Relaxed structures from a DFT study of randomly placed Al atoms on Ti sites in TiN (Fm-3m); 12.0 per 100 lattice sites, or 24% of the Ti sites

They can include metastable forms, forms that only their symmetry keeps from distorting, and reference structures, such as a clean host or a free molecule. Many lattices were held, and may come from another functional. Learned potentials proposed many of the starting structures, and made any amorphous part.

A periodic cell (25 Al, 104 N and 79 Ti atoms), relaxed in PBEsol with the lattice free:
208
Lattice="6.2755 -8.3677 6.2644 -10.4418 -6.2638 -0.0013 4.1833 -6.2768 -10.4416" pbc="T T T"
N -4.163 -14.689 -8.411
N -2.086 -12.54 -8.434
Ti -2.076 -10.434 -8.369
Ti 2.086 -10.434 -8.373
N -2.083 -8.38 -8.359
Ti -0.011 -8.343 -8.354
Ti 2.109 -6.294 -8.358
N 4.183 -6.272 -8.356
Ti 0.005 -12.559 -8.337
Ti -4.183 -12.548 -8.345
N -4.164 -10.448 -8.274
N 0.002 -10.449 -8.291
N 2.093 -8.358 -8.284
Ti 4.184 -8.356 -8.335
Al -2.107 -16.732 -6.255
N -0.064 -16.729 -6.267
Ti -4.205 -14.59 -6.276
Ti 0.03 -14.619 -6.256
N 2.098 -14.645 -6.261
Ti -2.092 -12.578 -6.281
Ti 2.114 -12.551 -6.263
Ti 6.245 -12.575 -6.334
N -4.162 -12.463 -6.267
N 0.01 -12.463 -6.262
Ti 4.189 -10.459 -6.274
N 6.321 -10.462 -6.285
N -6.178 -10.442 -6.262
Al 0 -10.442 -6.252
N 0.059 -8.419 -6.274
N 4.102 -8.376 -6.259
N -4.174 -8.349 -6.265
Ti -2.06 -8.344 -6.322
Ti 0.018 -6.263 -6.282
Ti 4.2 -6.284 -6.276
Ti 2.095 -4.168 -6.251
N -2.083 -14.695 -6.204
N 4.186 -12.54 -6.18
Al -4.141 -10.428 -6.25
N -2.077 -10.445 -6.203
N 2.032 -10.388 -6.25
Al 2.076 -8.373 -6.247
N 2.08 -6.336 -6.202
N -4.09 -10.45 -4.252
Ti 0.008 -20.892 -4.155
N -0.075 -18.821 -4.174
Ti 2.076 -18.81 -4.176
N -2.139 -16.738 -4.229
Ti 0.055 -16.733 -4.174
N 2.105 -16.727 -4.179
N 6.286 -16.659 -4.228
N -4.108 -14.71 -4.191
Al -2.098 -14.683 -4.197
N -0.069 -14.64 -4.173
Ti 2.089 -14.648 -4.194
N 4.251 -14.576 -4.174
Al 6.282 -14.61 -4.182
N 8.303 -14.57 -4.172
Ti -4.169 -12.562 -4.18
N -2.074 -12.579 -4.177
Ti 0.03 -12.557 -4.182
Al 8.314 -12.521 -4.173
Al -2.079 -10.456 -4.211
N -0.069 -10.457 -4.238
Ti 2.1 -10.459 -4.159
N 4.266 -10.525 -4.178
Al 6.294 -10.49 -4.188
Ti -6.269 -10.438 -4.185
Ti -0.007 -8.361 -4.151
Ti 4.193 -8.377 -4.181
N -2.082 -8.334 -4.189
N 2.091 -8.305 -4.228
N -4.109 -6.265 -4.244
Al -2.087 -6.264 -4.217
N -0.005 -6.271 -4.192
Al 2.092 -6.302 -4.197
N 4.125 -6.268 -4.171
N 2.088 -4.277 -4.19
Ti 0.012 -4.185 -4.185
Ti 4.168 -16.733 -4.137
N 2.181 -12.551 -4.096
N 6.264 -12.552 -4.137
Al 4.215 -12.547 -4.123
N -6.265 -8.359 -4.083
Ti -4.18 -8.34 -4.146
N -2.08 -14.643 -2.166
N -2.077 -10.453 -2.188
N 6.274 -10.517 -2.15
N -2.088 -6.264 -2.181
N 2.087 -6.272 -2.164
Ti 0.021 -18.815 -2.089
N 0.012 -16.733 -2.093
Ti 2.112 -16.732 -2.102
Ti 0.009 -14.658 -2.104
Ti 4.197 -14.72 -2.104
Ti -4.172 -14.61 -2.093
N 6.275 -14.577 -2.146
Al 2.135 -12.567 -2.069
N 4.183 -12.551 -2.079
N -4.17 -12.533 -2.096
Ti -2.096 -12.542 -2.09
Al 6.248 -12.544 -2.112
N 8.299 -12.548 -2.138
Ti -4.161 -10.456 -2.091
Ti 0.017 -10.45 -2.091
N 2.099 -10.515 -2.097
Ti 4.17 -10.4 -2.076
N -4.254 -8.36 -2.086
Ti -2.086 -8.362 -2.085
N 0.015 -8.373 -2.081
Ti 2.106 -8.36 -2.082
N 4.192 -8.365 -2.087
Ti -4.138 -6.277 -2.098
Ti -0.019 -6.276 -2.1
Ti 4.204 -6.298 -2.089
Ti -2.072 -4.172 -2.062
Ti 2.083 -4.214 -2.137
N 0.008 -4.101 -2.081
Al 0.03 -2.092 -2.074
Ti -2.067 -16.727 -2.03
N 2.113 -14.592 -2.031
N 0.091 -12.547 -2.036
N -6.267 -10.384 -2.026
N -8.348 -8.361 -2.045
Al -6.3 -8.349 -2.047
N -6.256 -6.26 -2.045
N 6.211 -12.554 -0.094
N -6.266 -4.248 -0.057
N 0.063 -2.081 -0.066
N -2.075 -16.729 -0.001
Ti -0.019 -16.734 -0.009
Ti -2.073 -14.658 0.017
N -4.165 -14.641 -0.011
N 0.091 -14.58 0.007
Al 2.114 -14.62 -0.003
N 4.145 -14.594 0.048
N -1.984 -12.556 -0.011
Al 0.063 -12.562 -0.018
N 2.107 -12.588 -0.049
Al 4.172 -12.571 -0.039
Ti -4.162 -12.548 -0.01
Ti -2.084 -10.455 0
N 0.016 -10.538 -0.002
N 4.193 -10.539 0.006
Ti 6.297 -10.466 0.001
Al -6.291 -10.408 0.011
N -4.247 -10.442 0.003
Ti 2.106 -10.405 -0.003
Al -8.337 -8.369 -0.011
N -2.079 -8.355 -0.001
Ti 0.002 -8.361 -0.011
N 2.091 -8.363 -0.001
Ti 4.181 -8.366 0.002
N -6.313 -8.347 -0.048
Ti -4.137 -8.342 -0.017
N -8.301 -6.321 -0.001
Al -6.284 -6.28 -0.027
N -4.24 -6.261 0.003
Ti -2.082 -6.251 0.012
N 0.011 -6.265 -0.016
Ti 2.093 -6.313 0.026
N 4.182 -6.192 -0.001
Ti -4.137 -4.186 -0.002
N -2.086 -4.18 0.005
Ti -0.04 -4.183 0.008
Ti -2.082 -2.105 0.021
N 2.148 -4.141 0.053
Ti -2.059 -16.738 2.043
N 4.194 -12.611 2.012
Ti 0.005 -14.66 2.082
Ti -4.162 -14.628 2.076
N -2.078 -14.638 2.087
N 0.022 -12.556 2.086
N -4.167 -12.538 2.09
Ti -2.089 -12.536 2.08
Ti 2.114 -12.543 2.126
N -2.081 -10.45 2.09
N -6.315 -10.443 2.1
Ti -4.156 -10.447 2.09
Ti 0.008 -10.441 2.072
Ti 4.179 -10.436 2.077
N -4.184 -8.361 2.085
Ti -2.108 -8.368 2.102
N 0.003 -8.362 2.089
Ti 2.109 -8.377 2.076
N 4.191 -8.361 2.085
Ti -6.244 -8.318 2.139
N -2.077 -6.26 2.093
Ti 0.008 -6.28 2.094
Ti 4.198 -6.308 2.092
N 2.096 -6.212 2.09
N 0.08 -4.185 2.09
Al 2.122 -4.156 2.08
N 2.103 -10.457 2.166
N 6.284 -10.468 2.172
N -4.173 -14.708 4.185
Ti -2.12 -14.591 4.154
Ti -4.158 -12.554 4.185
N -1.999 -12.54 4.172
Al 0.024 -12.548 4.193
N 2.042 -12.474 4.176
Ti -2.092 -10.465 4.181
N 0.063 -10.523 4.18
N 4.192 -10.462 4.18
Al 2.084 -10.44 4.204
N 2.097 -8.427 4.231
Ti 4.208 -8.356 4.174
Ti -0.019 -8.339 4.179
N 4.167 -6.217 4.242

A periodic cell (25 Al, 104 N and 79 Ti atoms), relaxed in PBEsol with the lattice free:
208
Lattice="-10.4477 -0.0004 -6.2637 -4.1919 8.3513 8.3734 4.1877 8.3412 -8.3655" pbc="T T T"
N -6.213 8.3 -12.591
Al -4.198 8.351 -12.533
Ti -4.171 6.23 -10.47
N -6.254 6.263 -10.524
Ti -2.041 8.315 -10.471
N 0.015 8.347 -10.451
N -4.177 8.39 -10.463
N -6.201 10.425 -10.456
Ti -8.34 6.253 -10.444
Ti -6.294 8.35 -10.434
N -8.349 8.352 -10.446
Ti -8.35 10.442 -10.438
Al -4.14 10.405 -10.442
N -6.18 4.182 -8.359
N -8.355 6.252 -8.364
Ti -6.314 6.26 -8.363
N -6.176 8.335 -8.354
Al -4.144 8.338 -8.353
N -2.143 8.329 -8.358
Ti 0.03 8.319 -8.367
N 2.173 8.333 -8.366
N -8.364 10.439 -8.352
Ti -6.29 10.429 -8.381
N -4.105 10.366 -8.407
Al -2.083 10.421 -8.374
Ti -8.343 12.521 -8.395
Ti -8.37 4.168 -8.335
N -4.12 6.267 -8.305
Al -2.118 6.257 -8.322
Ti -8.363 8.345 -8.349
N -6.268 12.519 -8.282
Ti -8.345 2.1 -6.281
N -6.273 2.077 -6.269
Ti -10.416 4.134 -6.301
Ti -6.31 4.158 -6.272
N -4.18 4.238 -6.251
Ti -8.343 6.245 -6.285
N -6.209 6.262 -6.261
Al -4.163 6.264 -6.273
N -2.121 6.262 -6.277
Ti 0.027 6.273 -6.273
N 2.176 6.253 -6.273
N -8.363 8.333 -6.259
N -4.175 8.296 -6.267
Ti 2.047 8.322 -6.28
Ti -6.294 8.356 -6.269
Ti -2.032 8.375 -6.258
N 0.011 8.432 -6.278
N -10.447 10.429 -6.26
Ti -8.358 10.426 -6.253
N -2.026 10.441 -6.335
N -6.266 10.511 -6.273
Al 0.01 10.477 -6.304
N 2.041 10.498 -6.287
Al -6.303 12.539 -6.26
N -4.26 12.511 -6.268
N -8.31 12.578 -6.257
N -6.339 14.557 -6.265
N -10.436 1.993 -6.248
N -8.366 4.166 -6.166
Ti -2.016 4.156 -6.24
Ti -4.172 10.446 -6.246
Ti -2.124 12.513 -6.25
N -10.397 14.645 -6.245
Al -8.37 14.605 -6.238
Al -10.416 16.651 -6.247
N -0.011 10.428 -4.258
Ti -10.484 2.095 -4.168
Ti -6.237 2.067 -4.202
N -4.176 2.189 -4.174
N -10.463 4.212 -4.179
N -6.26 4.175 -4.17
Al -4.185 4.227 -4.205
N -2.159 4.243 -4.18
Ti 0.015 4.171 -4.166
Al -10.466 6.241 -4.174
N -8.428 6.178 -4.173
Ti -6.321 6.277 -4.153
N -4.127 6.253 -4.228
Al -2.117 6.265 -4.183
N -0.085 6.263 -4.187
N -6.19 8.341 -4.185
Al -4.166 8.301 -4.219
N -2.156 8.272 -4.179
Ti 0.03 8.35 -4.186
Ti -8.348 8.372 -4.176
N -4.177 10.341 -4.189
Ti -10.434 10.438 -4.191
N -8.363 10.431 -4.17
Ti -6.279 10.426 -4.163
Ti -2.099 10.443 -4.177
N -6.27 12.526 -4.236
Ti -4.188 12.514 -4.18
Ti 0.025 12.521 -4.173
N -10.449 12.598 -4.172
Al -10.424 14.633 -4.209
N -4.183 14.607 -4.173
N -8.411 14.663 -4.199
N -8.364 2.095 -4.106
Al -8.396 4.151 -4.138
N -10.454 8.273 -4.119
Ti -8.353 12.481 -4.136
N -2.092 12.518 -4.116
Ti -6.249 14.617 -4.134
N -4.175 8.343 -2.157
Ti -4.164 2.071 -2.103
N -2.081 2.089 -2.087
Ti 0 2.098 -2.068
N -8.368 4.102 -2.143
Ti -2.071 4.146 -2.104
Ti -6.268 4.209 -2.076
N -4.181 4.175 -2.1
N -0.001 4.173 -2.091
N -10.464 6.32 -2.127
Ti -8.329 6.263 -2.059
N -6.28 6.261 -2.078
Ti -4.23 6.278 -2.054
N -2.089 6.252 -2.074
Ti 0.037 6.251 -2.086
Al -10.465 8.342 -2.111
Ti -6.266 8.321 -2.086
N -0.013 8.345 -2.097
N -12.489 8.4 -2.079
N -8.433 8.352 -2.082
Ti -2.097 8.359 -2.079
Al -12.521 10.425 -2.073
N -10.51 10.366 -2.08
Ti -4.178 10.426 -2.098
Ti 0.006 10.425 -2.081
Ti -8.364 10.453 -2.099
N -2.081 10.509 -2.084
N -12.533 12.443 -2.065
Ti -10.436 12.535 -2.089
Ti -6.285 12.546 -2.116
N -4.111 12.521 -2.089
Al -2.076 12.544 -2.088
N -0.057 12.583 -2.08
N -2.033 14.548 -2.066
Ti -4.201 14.617 -2.079
N -6.309 2.082 -2.023
Ti -10.479 4.15 -2.038
N -6.277 10.442 -2.006
N -8.364 12.526 -1.998
N -6.283 14.605 -1.992
Al -0.011 14.608 -2.025
N -2.091 12.523 -0.06
N -4.24 2.138 0.042
Ti -2.063 2.05 -0.03
N -6.213 4.121 0.009
Ti -8.382 4.199 0.01
Al -4.174 4.154 0.024
N -2.144 4.209 0.038
N -4.127 6.189 0.004
Al -2.083 6.22 0.01
Ti -10.448 6.263 -0.007
N -8.366 6.254 0.015
Ti -6.286 6.259 -0.007
Ti -12.517 8.344 0.005
N -10.456 8.35 -0.048
Ti -8.389 8.321 0.02
N -2.095 8.267 -0.002
N -6.281 8.421 0.005
Ti -4.172 8.358 0.026
Ti 0.001 8.378 -0.004
N -12.543 10.432 -0.047
Ti -10.453 10.441 0.049
N -4.264 10.44 0.007
Ti -2.091 10.436 -0.002
N -8.303 10.516 0.027
Al -6.3 10.468 0.006
N -6.334 12.535 0.027
Ti -4.163 12.535 0.017
Ti -0.014 12.47 0.023
N -4.285 14.611 0.026
Ti -2.146 14.615 0.034
N -12.613 6.262 0.078
N -0.07 6.252 0.053
Al -8.338 12.549 0.063
N -4.137 4.136 2.049
N -2.056 6.197 2.046
N -6.279 10.449 2.046
Al -2.098 4.191 2.058
Ti -8.35 6.256 2.097
N -6.277 6.257 2.091
Ti -4.213 6.278 2.112
N -8.371 8.35 2.114
Ti -6.263 8.346 2.102
N -4.189 8.339 2.106
Ti -2.126 8.345 2.084
Ti -10.455 8.365 2.113
Ti -8.399 10.424 2.126
Ti -4.174 10.414 2.093
N -2.084 10.435 2.149
N -4.172 12.522 2.111
Ti -2.118 12.532 2.089
N -12.585 8.308 2.17
N -2.089 4.179 4.097
Ti -2.12 6.249 4.211
Ti -6.286 6.272 4.182
Ti -4.182 8.339 4.176
N -10.545 8.353 4.2
Ti -8.376 8.36 4.199
N -6.274 8.35 4.196
Ti -6.29 10.422 4.219
N -4.117 10.426 4.195
N -4.185 6.268 4.261
N -4.186 8.28 6.347
Ti -6.304 8.38 6.285

A periodic cell (25 Al, 104 N and 79 Ti atoms), relaxed in PBEsol with the lattice free:
208
Lattice="-0.0062 -8.3644 8.3588 -4.1779 8.3616 8.3591 -12.5373 -2.0963 -2.0856" pbc="T T T"
N -12.546 -2.088 0.014
Ti -10.464 -2.108 -0.021
N -6.283 -0.094 -0.016
Ti -12.548 0.007 0.038
Ti -4.209 -0.016 0.01
N -8.303 -2.153 0.059
N -8.353 -4.192 2.046
N -6.334 -2.098 2.042
N -12.543 -4.194 2.088
Ti -10.469 -4.196 2.113
Ti -12.538 -2.088 2.122
N -10.371 -2.087 2.09
Al -8.349 -2.097 2.084
Ti -4.184 -2.09 2.113
N -2.093 -2.083 2.086
N -12.538 0.002 2.108
Ti -10.49 0.018 2.095
Ti -6.242 -0.008 2.077
Ti -2.099 0.008 2.084
N -4.182 0.093 2.092
Ti -12.53 2.074 2.099
N -10.378 2.075 2.098
Al -8.338 2.058 2.115
N -6.273 2.085 2.087
N -8.361 0.006 2.154
N -8.359 -6.271 4.096
N -8.363 -2.049 4.107
N -8.362 2.032 4.111
N -12.545 -6.289 4.244
Ti -10.442 -6.268 4.173
Ti -12.541 -4.167 4.192
N -10.442 -4.18 4.202
Ti -8.36 -4.184 4.223
Ti -4.183 -4.165 4.172
N -2.091 -4.173 4.193
N -12.532 -2.085 4.191
Ti -10.463 -2.114 4.197
Ti -6.25 -2.103 4.187
N -4.175 -2.098 4.179
Ti -2.096 -2.091 4.183
Ti -12.55 -0.014 4.182
Al -8.364 -0.017 4.182
N -6.332 -0.014 4.246
Ti -4.185 -0.033 4.172
N -2.09 -0.009 4.193
Ti -14.61 2.092 4.177
Ti -10.461 2.104 4.17
Ti -6.27 2.115 4.176
N -4.18 2.1 4.154
Ti -2.062 2.098 4.173
Ti -12.546 4.173 4.187
Ti -8.355 4.177 4.2
N -6.269 -4.175 4.276
N -10.392 -0.016 4.258
N -12.527 2.082 4.254
Ti -2.071 -4.178 6.239
N -8.347 0 6.205
Al -6.298 -0.001 6.247
Ti -10.426 4.181 6.244
N -8.448 -8.352 6.272
Ti -6.289 -8.368 6.277
N -12.491 -8.298 6.277
Al -10.482 -8.34 6.279
Al -12.55 -6.276 6.273
N -10.515 -6.328 6.281
Ti -8.361 -6.265 6.28
Al -4.184 -6.264 6.3
N -2.158 -6.327 6.277
N -6.207 -6.233 6.278
N -12.595 -4.261 6.286
Ti -10.424 -4.178 6.267
N -8.265 -4.199 6.275
Al -6.226 -4.195 6.298
N -4.223 -4.248 6.338
N -14.616 -2.178 6.349
Ti -12.527 -2.103 6.25
Ti -8.367 -2.142 6.281
N -6.276 -2.088 6.281
Ti -4.181 -2.068 6.255
N -2.099 -2.088 6.345
Ti -14.606 -0.01 6.268
Al -10.429 -0.004 6.269
Ti -2.073 -0.007 6.285
N -12.48 0.065 6.282
N -4.25 0.067 6.271
N -10.503 2.024 6.278
N -6.207 2.029 6.26
N -14.543 2.082 6.278
Al -12.514 2.091 6.31
Ti -8.363 2.126 6.291
Al -4.2 2.068 6.272
N -2.183 2.079 6.274
N -12.542 4.109 6.337
N -4.191 4.093 6.269
Ti -14.635 4.179 6.262
N -8.352 4.172 6.268
Ti -6.285 4.194 6.251
Ti -16.698 6.243 6.261
Ti -8.366 6.245 6.264
N -10.444 -2.033 6.352
N -10.447 -8.38 8.302
N -2.099 -8.361 8.288
Ti -8.348 -8.35 8.333
N -12.543 -6.281 8.31
Ti -8.377 -4.202 8.33
N -6.218 -4.176 8.294
Al -4.17 -4.195 8.35
N -10.444 -0.064 8.29
N -6.276 -0.023 8.271
Ti -8.361 4.177 8.341
N -6.274 4.189 8.346
Ti -4.17 4.194 8.347
Ti -10.44 -6.272 8.38
Ti -6.306 -6.31 8.361
Ti -2.068 -6.291 8.382
N -4.186 -6.215 8.382
Ti -12.497 -4.215 8.359
N -14.631 -4.125 8.37
N -10.451 -4.106 8.354
N -2.077 -4.124 8.363
N -4.113 -2.171 8.374
Al -14.613 -2.117 8.374
N -12.525 -2.084 8.422
Al -10.458 -2.071 8.387
N -8.429 -2.105 8.444
Ti -6.267 -2.085 8.377
Al -2.092 -2.112 8.403
N -14.685 -0.09 8.353
Ti -12.552 -0.001 8.364
Ti -8.348 0.007 8.372
Ti -4.191 -0.033 8.364
Ti -14.652 2.092 8.361
N -12.528 2.14 8.38
Ti -10.395 2.077 8.377
N -8.357 2.092 8.366
Ti -6.304 2.075 8.364
N -4.173 2.088 8.361
Ti -16.714 4.174 8.359
N -14.567 4.184 8.362
Al -12.517 4.18 8.375
N -10.492 4.238 8.35
Al -10.48 6.239 8.366
N -8.448 6.265 8.363
Ti -6.261 6.286 8.352
N -4.17 6.258 8.36
N -8.362 -6.282 8.462
Al -4.2 -6.254 10.432
N -4.192 -4.255 10.379
Al -14.609 -4.151 10.415
N -8.361 -4.212 10.446
N -12.595 -4.148 10.447
N -14.553 -2.143 10.401
Al -12.524 -2.097 10.438
N -10.469 -2.097 10.433
Al -8.422 -2.118 10.442
N -6.374 -2.093 10.443
N -8.369 -0.062 10.443
N -12.537 0.014 10.444
Ti -6.28 -0.02 10.442
Ti -10.445 0.072 10.446
N -4.133 0.055 10.445
N -14.546 2.079 10.446
Al -12.54 2.12 10.422
N -10.526 2.097 10.449
Ti -8.365 2.081 10.432
N -6.196 2.068 10.443
Al -4.162 2.062 10.421
N -4.174 4.095 10.438
N -8.352 4.168 10.446
N -2.172 -6.271 10.45
N -14.623 -6.179 10.451
Ti -10.464 -4.26 10.459
Ti -6.267 -4.165 10.46
Ti -2.09 -4.198 10.486
Ti -4.23 -2.091 10.453
Ti -14.634 0.013 10.463
Ti -16.709 2.073 10.46
Ti -10.403 4.144 10.48
Ti -6.282 4.18 10.468
N -14.636 -4.172 12.469
N -6.28 -4.173 12.542
Ti -4.196 -4.161 12.542
N -10.458 -4.11 12.541
N -12.467 -2.096 12.456
Al -10.461 -2.09 12.491
N -8.451 -2.1 12.452
Ti -6.266 -2.109 12.519
N -4.101 -2.091 12.522
Ti -8.363 0.007 12.519
Ti -4.208 -0.009 12.538
Ti -10.459 2.081 12.531
Ti -6.258 2.097 12.528
N -4.171 2.089 12.465
Ti -14.629 -2.101 12.566
N -10.453 -0.077 12.553
N -14.638 -0.016 12.607
Ti -12.549 -0.004 12.555
N -6.278 -0.014 12.601
N -8.361 2.094 12.585
Ti -12.555 -2.089 14.605
N -10.466 -2.087 14.614
Ti -4.187 -2.083 14.623
N -14.624 -2.025 14.626
N -6.288 -2.015 14.614
Al -6.306 0.017 14.625
N -4.264 0.011 14.618
N -8.314 0.076 14.628
Ti -4.174 2.076 14.599

A periodic cell (104 N and 104 Ti atoms), relaxed in PBEsol with the lattice free:
208
Lattice="6.3184 -8.4203 6.3189 -10.5229 -6.3107 -0.0017 4.2102 -6.3152 -10.5295" pbc="T T T"
N -4.206 -14.732 -8.425
Ti -4.208 -12.627 -8.424
N -2.102 -12.628 -8.425
Ti 0.002 -12.628 -8.424
N -4.208 -10.522 -8.425
Ti -2.103 -10.522 -8.424
N 0.002 -10.524 -8.425
Ti 2.107 -10.524 -8.423
N -2.103 -8.418 -8.425
Ti 0.001 -8.418 -8.424
N 2.107 -8.42 -8.424
Ti 4.211 -8.42 -8.423
Ti 2.105 -6.314 -8.423
N 4.211 -6.316 -8.424
Ti -2.101 -16.836 -6.318
N 0.005 -16.838 -6.319
Ti -4.207 -14.731 -6.318
N -2.101 -14.732 -6.319
Ti 0.003 -14.732 -6.318
N 2.109 -14.734 -6.318
N -4.207 -12.627 -6.319
Ti -2.102 -12.627 -6.318
N 0.003 -12.628 -6.319
Ti 2.107 -12.628 -6.317
N 4.213 -12.629 -6.318
Ti 6.318 -12.629 -6.317
N -6.312 -10.522 -6.32
Ti -4.208 -10.522 -6.318
N -2.102 -10.523 -6.319
Ti 0.002 -10.523 -6.318
N 2.107 -10.524 -6.318
Ti 4.212 -10.524 -6.317
N 6.318 -10.526 -6.318
N -4.208 -8.418 -6.319
Ti -2.104 -8.417 -6.318
N 0.002 -8.419 -6.319
Ti 2.106 -8.419 -6.317
N 4.212 -8.42 -6.318
Ti 0 -6.314 -6.318
N 2.106 -6.315 -6.318
Ti 4.21 -6.315 -6.317
Ti 2.105 -4.21 -6.317
N 0.006 -18.942 -4.213
Ti 2.11 -18.942 -4.211
N -2.1 -16.837 -4.213
Ti 0.004 -16.837 -4.212
N 2.11 -16.838 -4.212
Ti 4.214 -16.838 -4.211
N 6.32 -16.839 -4.212
N -4.206 -14.731 -4.213
Ti -2.102 -14.731 -4.212
N 0.004 -14.733 -4.213
Ti 2.108 -14.733 -4.211
N 4.214 -14.734 -4.212
Ti 6.319 -14.734 -4.211
N 8.424 -14.735 -4.211
Ti -4.207 -12.626 -4.212
N -2.102 -12.627 -4.213
Ti 0.003 -12.628 -4.212
N 2.108 -12.629 -4.212
Ti 4.213 -12.629 -4.211
N 6.319 -12.63 -4.212
Ti 8.423 -12.63 -4.21
Ti -6.313 -10.521 -4.213
N -4.207 -10.522 -4.213
Ti -2.103 -10.522 -4.212
N 0.003 -10.523 -4.213
Ti 2.107 -10.523 -4.212
N 4.213 -10.525 -4.212
Ti 6.317 -10.525 -4.211
N -6.313 -8.417 -4.214
Ti -4.209 -8.417 -4.212
N -2.103 -8.418 -4.213
Ti 0.001 -8.418 -4.212
N 2.107 -8.419 -4.212
Ti 4.211 -8.419 -4.211
N -4.209 -6.313 -4.213
Ti -2.104 -6.313 -4.212
N 0.001 -6.314 -4.213
Ti 2.106 -6.314 -4.211
N 4.211 -6.315 -4.212
Ti 0 -4.209 -4.212
N 2.106 -4.21 -4.212
Ti 0.005 -18.942 -2.106
Ti -2.101 -16.836 -2.106
N 0.005 -16.837 -2.107
Ti 2.109 -16.837 -2.105
Ti -4.206 -14.731 -2.107
N -2.101 -14.732 -2.107
Ti 0.004 -14.732 -2.106
N 2.109 -14.733 -2.106
Ti 4.214 -14.733 -2.105
N 6.319 -14.735 -2.106
N -4.206 -12.627 -2.107
Ti -2.102 -12.627 -2.106
N 0.004 -12.628 -2.107
Ti 2.108 -12.628 -2.106
N 4.214 -12.629 -2.106
Ti 6.318 -12.629 -2.105
N 8.424 -12.631 -2.105
N -6.312 -10.521 -2.108
Ti -4.208 -10.522 -2.106
N -2.102 -10.523 -2.107
Ti 0.002 -10.523 -2.106
N 2.108 -10.524 -2.106
Ti 4.212 -10.524 -2.105
N 6.318 -10.525 -2.106
N -8.417 -8.416 -2.108
Ti -6.313 -8.416 -2.107
N -4.208 -8.417 -2.107
Ti -2.103 -8.417 -2.106
N 0.002 -8.419 -2.107
Ti 2.107 -8.419 -2.105
N 4.212 -8.42 -2.106
N -6.313 -6.312 -2.108
Ti -4.209 -6.312 -2.106
N -2.103 -6.313 -2.107
Ti 0.001 -6.314 -2.106
N 2.107 -6.315 -2.106
Ti 4.211 -6.315 -2.105
Ti -2.104 -4.208 -2.106
N 0.001 -4.21 -2.107
Ti 2.105 -4.21 -2.105
Ti 0 -2.104 -2.106
N -2.1 -16.837 -0.001
Ti 0.004 -16.837 0
N -4.205 -14.731 -0.001
Ti -2.101 -14.731 0
N 0.005 -14.733 -0.001
Ti 2.109 -14.733 0.001
N 4.215 -14.734 0
Ti -4.207 -12.626 -0.001
N -2.101 -12.627 -0.001
Ti 0.003 -12.627 0
N 2.109 -12.629 0
Ti 4.213 -12.629 0.001
N 6.319 -12.63 0
Ti -6.312 -10.521 -0.001
N -4.206 -10.522 -0.001
Ti -2.102 -10.522 0
N 0.003 -10.523 -0.001
Ti 2.108 -10.523 0
N 4.213 -10.525 0
Ti 6.318 -10.525 0.001
Ti -8.418 -8.416 -0.001
N -6.312 -8.417 -0.001
Ti -4.208 -8.417 0
N -2.102 -8.418 -0.001
Ti 0.002 -8.418 0
N 2.108 -8.419 0
Ti 4.212 -8.419 0.001
N -8.417 -6.312 -0.002
Ti -6.313 -6.312 -0.001
N -4.208 -6.313 -0.001
Ti -2.103 -6.313 0
N 0.002 -6.314 -0.001
Ti 2.106 -6.314 0.001
N 4.212 -6.315 0
N -6.313 -4.208 -0.001
Ti -4.209 -4.208 0
N -2.103 -4.209 -0.001
Ti 0.001 -4.209 0
N 2.107 -4.21 0
Ti -2.105 -2.104 0
N 0.001 -2.105 0
Ti 0 0 0
Ti -2.1 -16.836 2.106
Ti -4.206 -14.731 2.106
N -2.1 -14.732 2.105
Ti 0.004 -14.732 2.106
N -4.205 -12.627 2.105
Ti -2.101 -12.627 2.106
N 0.004 -12.628 2.105
Ti 2.109 -12.628 2.106
N 4.214 -12.629 2.106
N -6.311 -10.522 2.105
Ti -4.207 -10.522 2.106
N -2.101 -10.523 2.105
Ti 0.003 -10.523 2.106
N 2.109 -10.524 2.106
Ti 4.213 -10.524 2.107
N 6.319 -10.525 2.106
Ti -6.312 -8.416 2.105
N -4.207 -8.418 2.105
Ti -2.102 -8.418 2.106
N 0.003 -8.419 2.106
Ti 2.108 -8.419 2.107
N 4.213 -8.42 2.106
N -2.102 -6.314 2.105
Ti 0.002 -6.314 2.106
N 2.108 -6.315 2.106
Ti 4.212 -6.315 2.107
N 0.002 -4.21 2.106
Ti 2.106 -4.21 2.107
N -4.204 -14.731 4.211
Ti -2.1 -14.731 4.212
Ti -4.206 -12.626 4.212
N -2.1 -12.627 4.211
Ti 0.004 -12.627 4.212
N 2.11 -12.629 4.212
Ti -2.101 -10.522 4.212
N 0.004 -10.523 4.212
Ti 2.109 -10.523 4.213
N 4.214 -10.525 4.212
Ti 0.003 -8.418 4.212
N 2.109 -8.419 4.212
Ti 4.213 -8.419 4.213
N 4.213 -6.316 4.212
